Relaxed structures: Pm-3m ScAl3(100) on Pnma Mg2SiO4(101)

4 cells of ScAl3(100) on 1 of Mg2SiO4(101), with [011] along [010]; the film is strained by +3.0% and −3.2% in the plane and +0.1% along its normal. The learned potential PET-MAD placed the film on the substrate, for up to three pairs of terminations. DFT then relaxed up to 6 Å on each side of the interface, with the rest of the substrate held and the rest of the film rigid, and the same atoms of each slab alone.

The slab of Pnma Mg2SiO4(101) alone (40 Mg, 80 O and 20 Si atoms), relaxed in r2SCAN+rVV10:
140
Lattice="5.9408 0 0 0 11.1709 0 0 0 34.56" pbc="T T F"
Mg 2.534 1.664 6.932
Mg 3.251 6.967 6.913
O 3.185 3.461 6.989
O 0.024 3.227 7.063
O 4.549 8.262 7.108
O 1.623 7.895 7.513
Si 4.574 2.934 7.803
O 4.216 1.319 7.884
Mg 1.467 4.225 7.898
O 1.429 0.592 8.026
Mg 1.494 9.774 8.105
O 2.752 5.825 8.397
O 0.207 5.769 8.485
Si 4.504 8.799 8.599
Si 1.417 6.791 8.719
O 3.22 9.748 8.995
O 5.766 9.727 9.05
O 1.53 2.997 9.434
O 4.5 3.529 9.367
Si 1.438 1.347 9.464
Mg 4.413 0.203 9.602
Mg 4.482 5.638 9.608
O 4.452 7.685 9.835
O 1.478 7.472 10.198
O 2.729 1.023 10.418
O 0.123 1.092 10.385
Mg 3.014 3.098 10.81
Mg 5.939 3.15 10.819
Mg 2.986 8.727 10.852
Mg 5.919 8.719 10.877
O 3.169 5.181 11.315
O 5.756 5.186 11.343
O 4.45 10.006 11.474
O 1.484 9.77 11.819
Mg 1.492 6.163 11.971
Mg 1.485 0.614 12.071
O 1.485 2.756 12.238
O 4.456 3.189 12.273
Si 4.456 4.847 12.276
O 0.187 7.77 12.733
O 2.784 7.77 12.733
Si 4.456 10.727 12.905
Si 1.485 8.71 13.083
O 3.157 0.497 13.254
O 5.754 0.497 13.254
Si 1.485 3.419 13.712
O 1.485 5.077 13.715
O 4.456 5.51 13.749
Mg 4.456 7.653 13.916
Mg 4.456 2.102 13.99
O 4.456 9.668 14.181
O 1.485 9.418 14.535
O 0.187 3.086 14.658
O 2.784 3.086 14.658
Mg 0 5.139 15.14
Mg 2.97 5.139 15.14
Mg 0 10.724 15.14
Mg 2.97 10.724 15.14
O 3.157 7.191 15.621
O 5.754 7.191 15.621
O 4.456 0.859 15.744
O 1.485 0.609 16.099
Mg 1.485 8.175 16.289
Mg 1.485 2.624 16.363
O 1.485 4.767 16.53
O 4.456 5.2 16.565
Si 4.456 6.858 16.567
O 0.187 9.781 17.025
O 2.784 9.781 17.025
Si 4.456 1.567 17.196
Si 1.485 10.721 17.375
O 3.157 2.507 17.546
O 5.754 2.507 17.546
Si 1.485 5.43 18.003
O 1.485 7.088 18.006
O 4.456 7.521 18.041
Mg 4.456 9.664 18.208
Mg 4.456 4.113 18.282
O 4.456 0.508 18.472
O 1.485 0.258 18.827
O 0.187 5.097 18.949
O 2.784 5.097 18.949
Mg 0 1.564 19.431
Mg 2.97 1.564 19.431
Mg 0 7.149 19.431
Mg 2.97 7.149 19.431
O 3.157 9.202 19.913
O 5.754 9.202 19.913
O 4.456 2.87 20.036
O 1.485 2.62 20.39
Mg 1.485 10.186 20.581
Mg 1.485 4.635 20.654
O 1.485 6.778 20.822
O 4.456 7.211 20.856
Si 4.456 8.869 20.859
O 0.187 0.621 21.317
O 2.784 0.621 21.317
Si 4.456 3.578 21.488
Si 1.485 1.561 21.666
O 3.157 4.518 21.838
O 5.754 4.518 21.838
Si 1.485 7.441 22.295
O 1.485 9.099 22.298
O 4.46 9.521 22.337
Mg 4.454 0.5 22.458
Mg 4.463 6.124 22.588
O 4.453 2.516 22.755
O 1.479 2.279 23.103
O 2.786 7.101 23.234
O 0.199 7.107 23.263
Mg 0.015 3.56 23.719
Mg 2.947 3.563 23.69
Mg 2.971 9.14 23.748
Mg 0.048 9.198 23.762
O 5.694 0.102 24.144
O 3.08 0.019 24.185
O 4.443 4.807 24.388
O 1.484 4.604 24.742
Mg 1.435 0.916 24.97
Mg 1.512 6.652 24.955
O 4.508 9.299 25.145
Si 4.402 10.951 25.095
O 1.543 8.76 25.212
O 2.795 2.562 25.53
O 0.248 2.546 25.581
Si 4.382 5.492 25.862
Si 1.534 3.492 25.976
O 3.171 6.516 26.099
O 5.72 6.462 26.169
O 4.394 0.529 26.537
Mg 4.467 2.516 26.467
Mg 4.431 8.052 26.658
O 1.218 10.957 26.692
Si 1.613 9.354 26.777
O 4.597 4.395 27.077
O 1.572 4.024 27.474
O 3.018 9.085 27.519
O 0.235 8.798 27.593
Mg 5.458 10.573 27.615
Mg 0.29 5.335 27.656

The strained slab of Pm-3m ScAl3(100) alone (36 Al and 12 Sc atoms), relaxed in r2SCAN+rVV10:
48
Lattice="5.9408 0 0 0 11.1709 0 0 0 24" pbc="T T F"
Sc 0.628 2.383 6.829
Sc 3.598 5.176 6.83
Sc 0.628 7.968 6.83
Sc 3.598 10.761 6.829
Al 3.598 2.383 6.937
Al 0.627 5.176 6.937
Al 3.598 7.968 6.937
Al 0.627 10.761 6.937
Al 2.114 0.986 8.879
Al 5.084 0.986 8.879
Al 2.113 3.779 8.879
Al 5.084 3.779 8.879
Al 2.114 6.572 8.879
Al 5.084 6.572 8.879
Al 2.113 9.365 8.879
Al 5.084 9.364 8.879
Sc 0.628 2.382 10.95
Sc 3.599 5.175 10.95
Sc 0.628 7.968 10.95
Sc 3.599 10.76 10.95
Al 3.599 2.382 10.958
Al 0.628 5.175 10.958
Al 3.599 7.968 10.958
Al 0.628 10.761 10.958
Al 2.115 0.986 13.001
Al 5.083 0.986 13.002
Al 2.113 3.779 13.002
Al 5.086 3.778 13.001
Al 2.115 6.571 13.001
Al 5.083 6.572 13.002
Al 2.113 9.364 13.002
Al 5.086 9.364 13.001
Sc 0.626 2.382 15.024
Sc 3.596 5.175 15.024
Sc 0.626 7.968 15.024
Sc 3.596 10.76 15.024
Al 3.598 2.382 15.093
Al 0.627 5.175 15.093
Al 3.598 7.968 15.093
Al 0.627 10.76 15.093
Al 2.114 0.988 17.132
Al 5.081 0.987 17.128
Al 2.111 3.78 17.128
Al 5.084 3.781 17.132
Al 2.114 6.574 17.132
Al 5.081 6.573 17.128
Al 2.111 9.365 17.128
Al 5.084 9.366 17.132

The interface (36 Al, 40 Mg, 80 O, 12 Sc and 20 Si atoms), relaxed in r2SCAN+rVV10:
188
Lattice="5.9408 0 0 0 11.1709 0 0 0 46.08" pbc="T T F"
Mg 3.251 6.967 6.532
Mg 2.534 1.664 6.551
O 3.185 3.461 6.608
O 0.024 3.227 6.681
O 4.549 8.262 6.727
O 1.623 7.895 7.132
Si 4.574 2.934 7.422
O 4.216 1.319 7.503
Mg 1.467 4.225 7.517
O 1.429 0.592 7.644
Mg 1.494 9.774 7.723
O 2.752 5.825 8.016
O 0.207 5.769 8.104
Si 4.504 8.799 8.218
Si 1.417 6.791 8.338
O 3.22 9.748 8.613
O 5.766 9.727 8.668
O 4.5 3.529 8.986
Si 1.438 1.347 9.083
O 1.53 2.997 9.052
Mg 4.413 0.203 9.22
Mg 4.482 5.638 9.227
O 4.452 7.685 9.453
O 1.478 7.472 9.817
O 2.729 1.023 10.037
O 0.123 1.092 10.004
Mg 3.014 3.098 10.429
Mg 5.939 3.15 10.437
Mg 2.986 8.727 10.47
Mg 5.919 8.719 10.496
O 3.169 5.181 10.934
O 5.756 5.186 10.961
O 4.45 10.006 11.093
O 1.484 9.77 11.438
Mg 1.492 6.163 11.59
Mg 1.485 0.614 11.69
O 1.485 2.756 11.857
O 4.456 3.189 11.892
Si 4.456 4.847 11.895
O 0.187 7.77 12.352
O 2.784 7.77 12.352
Si 4.456 10.727 12.524
Si 1.485 8.71 12.702
O 3.157 0.497 12.873
O 5.754 0.497 12.873
Si 1.485 3.419 13.331
O 1.485 5.077 13.334
O 4.456 5.51 13.368
Mg 4.456 7.653 13.535
Mg 4.456 2.102 13.609
O 4.456 9.668 13.799
O 1.485 9.418 14.154
O 0.187 3.086 14.277
O 2.784 3.086 14.277
Mg 0 5.139 14.758
Mg 2.97 5.139 14.758
Mg 0 10.724 14.758
Mg 2.97 10.724 14.758
O 3.157 7.191 15.24
O 5.754 7.191 15.24
O 4.456 0.859 15.363
O 1.485 0.609 15.717
Mg 1.485 8.175 15.908
Mg 1.485 2.624 15.982
O 1.485 4.767 16.149
O 4.456 5.2 16.183
Si 4.456 6.858 16.186
O 0.187 9.781 16.644
O 2.784 9.781 16.644
Si 4.456 1.567 16.815
Si 1.485 10.721 16.993
O 3.157 2.507 17.165
O 5.754 2.507 17.165
Si 1.485 5.43 17.622
O 1.485 7.088 17.625
O 4.456 7.521 17.66
Mg 4.456 9.664 17.827
Mg 4.456 4.113 17.901
O 4.456 0.508 18.091
O 1.485 0.258 18.446
O 0.187 5.097 18.568
O 2.784 5.097 18.568
Mg 0 1.564 19.05
Mg 2.97 1.564 19.05
Mg 0 7.149 19.05
Mg 2.97 7.149 19.05
O 3.157 9.202 19.532
O 5.754 9.202 19.532
O 4.456 2.87 19.654
O 1.485 2.62 20.009
Mg 1.485 10.186 20.199
Mg 1.485 4.635 20.273
O 1.485 6.778 20.441
O 4.456 7.211 20.475
Si 4.456 8.869 20.478
O 0.187 0.621 20.936
O 2.784 0.621 20.936
Si 4.456 3.578 21.107
Si 1.485 1.561 21.285
O 3.157 4.518 21.456
O 5.754 4.518 21.456
Si 1.485 7.441 21.914
O 1.485 9.099 21.917
O 4.456 9.508 21.953
Mg 4.46 0.494 22.089
Mg 4.462 6.129 22.206
O 4.458 2.525 22.386
O 1.478 2.289 22.729
O 0.198 7.103 22.871
O 2.778 7.104 22.86
Mg 2.97 3.604 23.338
Mg 5.935 3.582 23.375
Mg 5.94 9.148 23.369
Mg 2.958 9.153 23.351
O 3.161 0.032 23.718
O 5.748 0.021 23.747
O 4.459 4.896 23.959
Mg 1.516 0.964 24.39
O 1.455 4.591 24.449
Mg 1.521 6.649 24.587
Si 4.436 10.928 24.706
O 1.471 8.731 24.84
O 4.426 9.27 24.78
O 2.852 2.59 25.152
O 0.291 2.474 25.32
Si 4.446 5.586 25.445
Si 1.564 3.444 25.638
O 3.195 6.565 25.706
O 5.749 6.591 25.767
O 1.564 11.048 26.041
O 4.473 0.524 26.099
Mg 4.44 2.516 26.28
Si 1.497 9.463 26.293
Mg 4.375 8.127 26.396
O 4.702 4.438 26.57
Mg 0.103 0.312 27.162
O 1.666 3.986 27.167
O 0.076 9.307 27.222
Mg 0.34 5.472 27.335
O 2.716 8.995 27.28
Al 2.112 3.774 29.02
Al 2.685 9.258 29.11
Al 5.604 9.336 29.118
Al 2.183 1.014 29.406
Al 5.163 1.18 29.464
Al 5.037 3.857 29.485
Al 2.119 6.566 29.466
Al 5.045 6.696 29.487
Al 0.674 5.28 31.422
Sc 0.796 8.081 31.441
Sc 3.754 10.778 31.368
Al 0.769 10.868 31.364
Al 3.702 2.418 31.463
Sc 0.762 2.5 31.474
Sc 3.631 5.207 31.489
Al 3.739 8.002 31.474
Al 2.239 1.05 33.482
Al 5.208 1.05 33.468
Al 5.187 3.85 33.505
Al 2.207 3.857 33.507
Al 5.207 6.643 33.491
Al 2.229 6.659 33.5
Al 5.217 9.443 33.471
Al 2.24 9.456 33.472
Sc 0.747 2.459 35.538
Al 3.72 2.459 35.538
Al 0.749 5.252 35.538
Sc 3.718 5.252 35.538
Sc 0.747 8.045 35.538
Al 3.72 8.044 35.538
Al 0.749 10.837 35.538
Sc 3.718 10.838 35.538
Al 2.233 1.069 37.606
Al 5.201 1.068 37.605
Al 2.23 3.86 37.605
Al 5.204 3.861 37.606
Al 2.233 6.654 37.606
Al 5.201 6.653 37.605
Al 2.23 9.446 37.605
Al 5.204 9.447 37.606
Sc 0.742 2.464 39.617
Al 3.714 2.466 39.633
Al 0.744 5.258 39.633
Sc 3.712 5.257 39.617
Sc 0.742 8.049 39.617
Al 3.714 8.051 39.633
Al 0.744 10.844 39.633
Sc 3.712 10.842 39.617

The strained slab of Pm-3m ScAl3(100) alone (36 Al and 12 Sc atoms), relaxed in r2SCAN+rVV10:
48
Lattice="5.9408 0 0 0 11.1709 0 0 0 24" pbc="T T F"
Al 2.22 1.074 6.862
Al 5.189 1.073 6.863
Al 2.219 3.866 6.863
Al 5.19 3.866 6.862
Al 2.22 6.659 6.862
Al 5.189 6.659 6.863
Al 2.219 9.452 6.863
Al 5.19 9.452 6.862
Al 3.705 2.47 8.908
Al 0.734 5.262 8.908
Al 3.705 8.055 8.908
Al 0.734 10.848 8.908
Sc 0.734 2.469 8.953
Sc 3.705 5.262 8.953
Sc 0.734 8.055 8.953
Sc 3.705 10.848 8.953
Al 2.22 1.073 10.99
Al 5.19 1.073 10.99
Al 2.22 3.865 10.99
Al 5.19 3.866 10.99
Al 2.22 6.658 10.99
Al 5.19 6.658 10.99
Al 2.22 9.451 10.99
Al 5.19 9.451 10.99
Sc 0.734 2.469 13.038
Al 3.707 2.469 13.039
Al 0.736 5.261 13.039
Sc 3.705 5.262 13.038
Sc 0.734 8.055 13.038
Al 3.707 8.054 13.039
Al 0.736 10.847 13.039
Sc 3.705 10.847 13.038
Al 2.22 1.078 15.106
Al 5.188 1.077 15.105
Al 2.217 3.87 15.105
Al 5.191 3.871 15.106
Al 2.22 6.664 15.106
Al 5.188 6.663 15.105
Al 2.217 9.455 15.105
Al 5.191 9.457 15.106
Sc 0.729 2.474 17.117
Al 3.701 2.475 17.133
Al 0.731 5.268 17.133
Sc 3.699 5.266 17.117
Sc 0.729 8.059 17.117
Al 3.701 8.06 17.133
Al 0.731 10.853 17.133
Sc 3.699 10.852 17.117
